Relaxed point defects in TlLaMo2O8 (I-4)

Each is one defect in a periodic cell, named by the atoms that it adds and removes. Nearby atoms may have rearranged, and its site needn't be the most stable one. Unless it was free, the lattice is the bulk crystal's, which may come from another functional.

One Tl vacancy (La5Mo10O40Tl4, charge -1), relaxed in r2SCAN:
59
Lattice="-8.2776 -2.7592 6.0528 -8.2776 -2.7592 -6.0528 2.7592 -8.2776 6.0528" pbc="T T T"
O -7.035 -4.643 -3.918
Mo -8.281 -5.514 -2.998
La -5.563 -2.756 -2.975
O -7.416 -6.783 -2.11
O -9.145 -4.275 -2.089
O -6.146 -4.231 -1.052
O -10.42 -6.816 -1.027
O -4.915 -6.829 -1.036
O -11.683 -4.206 -1.046
Tl -8.283 -8.293 0
Mo -11.033 -5.495 0.002
Mo -5.54 -5.519 -0.009
Tl -2.742 -2.771 -0.01
O -4.219 -10.41 1.033
O -6.833 -6.165 1.038
O -12.338 -6.123 1.032
O -9.743 -4.886 1.041
O -4.22 -4.904 1.018
O -1.299 -0.625 1.03
O -6.761 -9.153 2.139
O -12.291 -9.139 2.112
O -9.779 -7.419 2.112
O -4.261 -7.416 2.135
O -6.762 -3.627 2.078
O -1.257 -3.621 2.138
O -4.253 -1.905 2.101
Mo -11.033 -8.281 3.021
La -8.272 -5.474 2.966
La -2.76 -5.519 3.022
Mo -5.524 -2.768 2.99
La -8.232 -11.044 3.078
Mo -5.51 -8.286 3.056
O -10.175 -9.538 3.93
O -11.892 -7.029 3.934
O -6.373 -7.018 3.946
O -0.861 -7.02 3.907
O -10.158 -4.004 3.908
O -4.656 -4.022 3.906
O -4.643 -9.526 3.959
O -7.642 -9.573 5.004
O -2.107 -9.59 5.005
O -8.878 -6.975 5.01
O -3.373 -6.979 5.022
O 2.135 -6.979 5.007
O -7.648 -4.059 5.01
Tl -11.05 -11.028 6.044
Mo -8.25 -8.281 6.041
Mo -8.276 -2.76 6.046
Mo -2.761 -8.301 6.051
Tl -5.509 -5.505 6.053
O -9.574 -8.89 7.067
O -4.052 -8.909 7.088
O -1.458 -7.673 7.085
O -6.962 -7.63 7.09
O -7.036 -10.17 8.133
O -9.54 -11.897 8.157
Mo -8.271 -11.033 9.045
La -5.524 -8.324 9.016
O -3.632 -9.794 9.959

One Tl vacancy (La5Mo10O40Tl4, charge +1), loosely relaxed in r2SCAN:
59
Lattice="-8.2776 -2.7592 6.0528 -8.2776 -2.7592 -6.0528 2.7592 -8.2776 6.0528" pbc="T T T"
O -9.499 -3.367 -4.977
Mo -8.195 -5.506 -3.208
La -5.585 -2.73 -2.956
O -7.394 -6.773 -2.276
O -8.976 -4.25 -2.27
O -10.325 -6.818 -1.077
O -11.668 -4.295 -1.066
O -6.091 -4.226 -1.058
O -4.975 -6.869 -1.021
Tl -8.183 -8.317 -0.026
Mo -11.086 -5.612 -0.026
Mo -5.545 -5.527 -0.002
Tl -2.844 -2.75 -0.031
Mo -16.439 -5.573 0.053
O -12.462 -6.389 0.907
O -6.87 -6.118 1.043
O -4.197 -4.957 1.02
O -4.199 -10.327 1.101
O -9.869 -4.961 1.051
O -12.484 -9.087 1.873
O -15.156 -7.451 1.859
O -9.814 -7.473 1.98
O -1.238 -3.578 2.016
O -6.795 -8.988 2.299
O -4.283 -7.386 2.278
O -6.721 -3.66 2.263
O -4.203 -2.094 2.286
Mo -11.134 -8.285 2.821
La -8.305 -5.479 2.96
La -2.733 -5.505 3.017
La -8.218 -11.047 3.08
Mo -5.527 -8.195 3.24
Mo -5.491 -2.855 3.217
O -10.357 -9.556 3.757
O -11.909 -7.031 3.787
O -0.968 -7.088 3.907
O -10.094 -3.954 3.905
O -4.697 -9.489 4.067
O -6.328 -6.853 4.203
O -4.69 -4.188 4.201
O -7.698 -9.492 4.964
O -2.193 -9.491 4.994
O -8.961 -6.945 4.961
O -7.41 -4.177 5.145
O -3.597 -6.849 5.16
Mo -8.215 -8.166 6
Tl -11.028 -10.932 6.07
Mo -2.848 -8.254 6.079
Tl -5.512 -5.523 6.057
O -6.837 -7.412 6.958
O -4.037 -8.973 7.146
O -9.464 -8.806 7.071
O -1.509 -7.709 7.103
O -9.495 -11.989 8.141
O -7.097 -10.083 8.152
Mo -8.288 -11.04 9.04
La -5.51 -8.352 9.03
O -3.566 -9.801 10.074
O -6.044 -9.864 11.075
